Relaxed structures: Fm-3m Fe3Si(111) on R-3m RbTmS2(0001)

2 cells of Fe3Si(111) on 2 of RbTmS2(0001), with [10-1] along [11-20]; the film is strained by +0.4% and +0.4% in the plane and −0.4% along its normal. The learned potential PET-MAD placed the film on the substrate, for up to three pairs of terminations. DFT then relaxed up to 6 Å on each side of the interface, with the rest of the substrate held and the rest of the film rigid, and the same atoms of each slab alone.

The interface (24 Fe, 6 Rb, 12 S, 8 Si and 6 Tm atoms), relaxed in r2SCAN+rVV10:
56
Lattice="-1.9909 3.4483 0 -5.9726 -3.4483 0 0 0 50.4" pbc="T T F"
Rb -4.003 -0.012 6.588
S -1.996 -1.15 8.656
S -5.975 -1.148 8.675
Tm -1.981 1.154 10.143
Tm -4.003 -2.309 10.174
S -3.973 0.008 11.667
S -0.014 -0.006 11.668
Rb -5.973 -1.149 13.991
Rb -1.991 -1.149 13.991
S -3.982 -2.299 16.34
S -1.991 1.149 16.34
Tm -3.982 0 17.793
Tm 0 0 17.793
S -5.973 -1.149 19.246
S -1.991 -1.149 19.246
Rb -3.982 -2.299 21.596
Rb -1.991 1.149 21.596
S -3.997 -0.008 23.914
S 0 0 23.914
Tm -5.997 -1.163 25.4
Tm -1.987 -1.147 25.372
S -3.988 -2.302 26.795
S -2.006 1.141 26.789
Rb -3.999 -0.009 28.978
Si -4.024 -2.322 31.929
Si -2.03 1.128 31.93
Fe -6.015 -1.173 32.403
Fe -2.032 -1.172 32.402
Fe -4.024 -0.023 33.287
Fe -0.043 -0.023 33.276
Fe -4.034 -2.328 34.22
Fe -2.039 1.123 34.222
Si -6.016 -1.173 34.935
Si -2.035 -1.173 34.924
Fe -4.02 -0.021 35.742
Fe -0.042 -0.023 35.74
Fe -4.023 -2.321 36.6
Fe -2.031 1.128 36.6
Fe -6.01 -1.17 37.376
Fe -2.029 -1.17 37.376
Si -4.02 -0.02 38.182
Si -0.038 -0.02 38.182
Fe -4.02 -2.319 38.988
Fe -2.029 1.129 38.988
Fe -6.01 -1.17 39.794
Fe -2.029 -1.17 39.794
Fe -4.02 -0.02 40.6
Fe -0.038 -0.02 40.6
Si -4.02 -2.319 41.406
Si -2.029 1.129 41.406
Fe -6.01 -1.17 42.212
Fe -2.029 -1.17 42.212
Fe -4.02 -0.02 43.018
Fe -0.038 -0.02 43.018
Fe -4.02 -2.319 43.824
Fe -2.029 1.129 43.824

The slab of R-3m RbTmS2(0001) alone (6 Rb, 12 S and 6 Tm atoms), relaxed in r2SCAN+rVV10:
24
Lattice="-1.9909 3.4483 0 -5.9726 -3.4483 0 0 0 35.84" pbc="T T F"
Rb -4.003 -0.012 6.715
S -1.996 -1.15 8.783
S -5.975 -1.148 8.802
Tm -4.003 -2.309 10.301
Tm -1.981 1.154 10.27
S -3.973 0.008 11.795
S -0.014 -0.006 11.795
Rb -5.973 -1.149 14.118
Rb -1.991 -1.149 14.118
S -3.982 -2.299 16.467
S -1.991 1.149 16.467
Tm -3.982 0 17.92
Tm 0 0 17.92
S -5.973 -1.149 19.373
S -1.991 -1.149 19.373
Rb -3.982 -2.299 21.723
Rb -1.991 1.149 21.723
S -5.964 -3.443 24.072
S -3.993 -0.007 24.076
Tm -5.994 -1.163 25.538
Tm -3.964 2.308 25.515
S -3.984 -2.301 26.984
S -1.99 1.149 26.974
Rb -3.97 0.006 29.002

The strained slab of Fm-3m Fe3Si(111) alone (24 Fe and 8 Si atoms), relaxed in r2SCAN+rVV10:
32
Lattice="-1.9909 3.4483 0 -5.9726 -3.4483 0 0 0 25.6" pbc="T T F"
Si -4.023 -2.322 6.947
Si -2.032 1.127 6.947
Fe -6.015 -1.173 7.417
Fe -2.033 -1.173 7.417
Fe -4.026 -0.025 8.293
Fe -0.044 -0.025 8.293
Fe -4.034 -2.328 9.242
Fe -2.043 1.12 9.242
Si -6.019 -1.175 9.954
Si -2.037 -1.175 9.954
Fe -4.026 -0.024 10.757
Fe -0.044 -0.024 10.757
Fe -4.027 -2.324 11.62
Fe -2.037 1.124 11.62
Fe -6.017 -1.174 12.397
Fe -2.035 -1.174 12.397
Si -4.026 -0.024 13.203
Si -0.044 -0.024 13.203
Fe -4.026 -2.323 14.009
Fe -2.035 1.125 14.009
Fe -6.017 -1.174 14.815
Fe -2.035 -1.174 14.815
Fe -4.026 -0.024 15.621
Fe -0.044 -0.024 15.621
Si -4.026 -2.323 16.427
Si -2.035 1.125 16.427
Fe -6.017 -1.174 17.233
Fe -2.035 -1.174 17.233
Fe -4.026 -0.024 18.039
Fe -0.044 -0.024 18.039
Fe -4.026 -2.323 18.845
Fe -2.035 1.125 18.845

The interface (24 Fe, 6 Rb, 12 S, 8 Si and 6 Tm atoms), relaxed in r2SCAN+rVV10:
56
Lattice="-1.9909 3.4483 0 -5.9726 -3.4483 0 0 0 51.84" pbc="T T F"
Rb -4.003 -0.012 6.811
S -1.996 -1.15 8.879
S -5.975 -1.148 8.898
Tm -4.003 -2.309 10.397
Tm -1.981 1.154 10.366
S -3.973 0.008 11.89
S -0.014 -0.006 11.891
Rb -5.973 -1.149 14.214
Rb -1.991 -1.149 14.214
S -3.982 -2.299 16.563
S -1.991 1.149 16.563
Tm -3.982 0 18.016
Tm 0 0 18.016
S -5.973 -1.149 19.469
S -1.991 -1.149 19.469
Rb -3.982 -2.299 21.819
Rb -1.991 1.149 21.819
S -7.953 0.005 24.188
S -3.994 -0.008 24.184
Tm -3.97 2.304 25.642
Tm -5.988 -1.16 25.676
S -2 1.143 27.081
S -5.965 1.152 27.102
Rb -3.968 0.003 29.265
Fe -5.646 1.222 32.906
Fe -1.689 1.204 32.912
Fe -7.63 0.073 33.779
Fe -3.663 0.067 33.781
Fe -3.648 2.374 34.349
Fe -5.651 -1.083 34.364
Si -5.647 1.219 35.382
Si -1.668 1.218 35.392
Fe -7.64 0.068 36.137
Fe -3.662 0.066 36.138
Fe -5.649 -1.081 36.942
Fe -3.657 2.368 36.936
Fe -5.644 1.22 37.76
Fe -1.663 1.22 37.764
Si -7.642 0.067 38.566
Si -3.66 0.067 38.566
Fe -5.651 -1.083 39.373
Fe -3.66 2.366 39.373
Fe -5.651 1.216 40.178
Fe -1.669 1.216 40.178
Fe -7.642 0.067 40.984
Fe -3.66 0.067 40.984
Si -5.651 -1.083 41.79
Si -3.66 2.366 41.79
Fe -5.651 1.216 42.596
Fe -1.669 1.216 42.596
Fe -7.642 0.067 43.402
Fe -3.66 0.067 43.402
Fe -5.651 -1.083 44.208
Fe -3.66 2.366 44.208
Si -5.651 1.216 45.014
Si -1.669 1.216 45.014

The strained slab of Fm-3m Fe3Si(111) alone (24 Fe and 8 Si atoms), relaxed in r2SCAN+rVV10:
32
Lattice="-1.9909 3.4483 0 -5.9726 -3.4483 0 0 0 25.6" pbc="T T F"
Fe -5.642 1.221 6.733
Fe -1.66 1.221 6.732
Fe -7.641 0.067 7.622
Fe -3.659 0.067 7.622
Fe -5.652 -1.084 8.179
Fe -3.662 2.364 8.18
Si -5.648 1.217 9.21
Si -1.667 1.217 9.21
Fe -7.639 0.068 9.968
Fe -3.657 0.068 9.968
Fe -5.647 -1.081 10.768
Fe -3.656 2.367 10.768
Fe -5.643 1.22 11.587
Fe -1.661 1.22 11.587
Si -7.635 0.071 12.397
Si -3.653 0.071 12.397
Fe -5.644 -1.079 13.203
Fe -3.653 2.369 13.203
Fe -5.644 1.22 14.009
Fe -1.662 1.22 14.009
Fe -7.635 0.071 14.815
Fe -3.653 0.071 14.815
Si -5.644 -1.079 15.621
Si -3.653 2.369 15.621
Fe -5.644 1.22 16.427
Fe -1.662 1.22 16.427
Fe -7.635 0.071 17.233
Fe -3.653 0.071 17.233
Fe -5.644 -1.079 18.039
Fe -3.653 2.369 18.039
Si -5.644 1.22 18.845
Si -1.662 1.22 18.845

The interface (24 Fe, 6 Rb, 12 S, 8 Si and 6 Tm atoms), relaxed in r2SCAN+rVV10:
56
Lattice="-1.9909 3.4483 0 -5.9726 -3.4483 0 0 0 51.2" pbc="T T F"
Rb -4.003 -0.012 6.699
S -1.996 -1.15 8.767
S -5.975 -1.148 8.785
Tm -4.003 -2.309 10.284
Tm -1.981 1.154 10.253
S -3.973 0.008 11.778
S -0.014 -0.006 11.779
Rb -5.973 -1.149 14.101
Rb -1.991 -1.149 14.101
S -3.982 -2.299 16.45
S -1.991 1.149 16.45
Tm -3.982 0 17.904
Tm 0 0 17.904
S -5.973 -1.149 19.357
S -1.991 -1.149 19.357
Rb -3.982 -2.299 21.706
Rb -1.991 1.149 21.706
S -3.99 -0.002 24.043
S -5.958 -3.437 24.05
Tm -5.983 -1.152 25.547
Tm -1.976 -1.138 25.509
S -1.997 1.149 26.939
S -3.968 -2.288 26.964
Rb -3.956 0.016 29.165
Fe -5.797 1.234 32.495
Fe -1.807 1.238 32.476
Fe -3.802 2.385 33.236
Fe -5.788 -1.06 33.254
Si -7.787 0.085 33.939
Si -3.797 0.089 33.941
Fe -5.789 1.238 34.789
Fe -1.808 1.238 34.783
Fe -5.784 -1.058 35.642
Fe -3.792 2.391 35.635
Fe -7.774 0.092 36.403
Fe -3.792 0.092 36.404
Si -5.778 1.244 37.217
Si -1.796 1.244 37.213
Fe -5.774 -1.052 38.038
Fe -3.783 2.396 38.038
Fe -7.765 0.097 38.844
Fe -3.783 0.097 38.844
Fe -5.774 1.247 39.65
Fe -1.792 1.247 39.65
Si -5.774 -1.052 40.456
Si -3.783 2.396 40.456
Fe -7.765 0.097 41.262
Fe -3.783 0.097 41.262
Fe -5.774 1.247 42.068
Fe -1.792 1.247 42.068
Fe -5.774 -1.052 42.874
Fe -3.783 2.396 42.874
Si -7.765 0.097 43.679
Si -3.783 0.097 43.679
Fe -5.774 1.247 44.485
Fe -1.792 1.247 44.485

The strained slab of Fm-3m Fe3Si(111) alone (24 Fe and 8 Si atoms), relaxed in r2SCAN+rVV10:
32
Lattice="-1.9909 3.4483 0 -5.9726 -3.4483 0 0 0 25.6" pbc="T T F"
Fe -5.793 1.235 6.843
Fe -1.812 1.235 6.843
Fe -5.79 -1.062 7.62
Fe -3.8 2.386 7.62
Si -7.784 0.086 8.306
Si -3.802 0.086 8.306
Fe -5.791 1.236 9.144
Fe -1.809 1.236 9.144
Fe -5.787 -1.06 10.004
Fe -3.796 2.388 10.004
Fe -7.779 0.089 10.765
Fe -3.797 0.088 10.765
Si -5.785 1.239 11.572
Si -1.804 1.239 11.572
Fe -5.784 -1.059 12.397
Fe -3.794 2.389 12.397
Fe -7.775 0.09 13.203
Fe -3.794 0.09 13.203
Fe -5.785 1.24 14.009
Fe -1.803 1.24 14.009
Si -5.784 -1.059 14.815
Si -3.794 2.389 14.815
Fe -7.775 0.09 15.621
Fe -3.794 0.09 15.621
Fe -5.785 1.24 16.427
Fe -1.803 1.24 16.427
Fe -5.784 -1.059 17.233
Fe -3.794 2.389 17.233
Si -7.775 0.09 18.039
Si -3.794 0.09 18.039
Fe -5.785 1.24 18.845
Fe -1.803 1.24 18.845
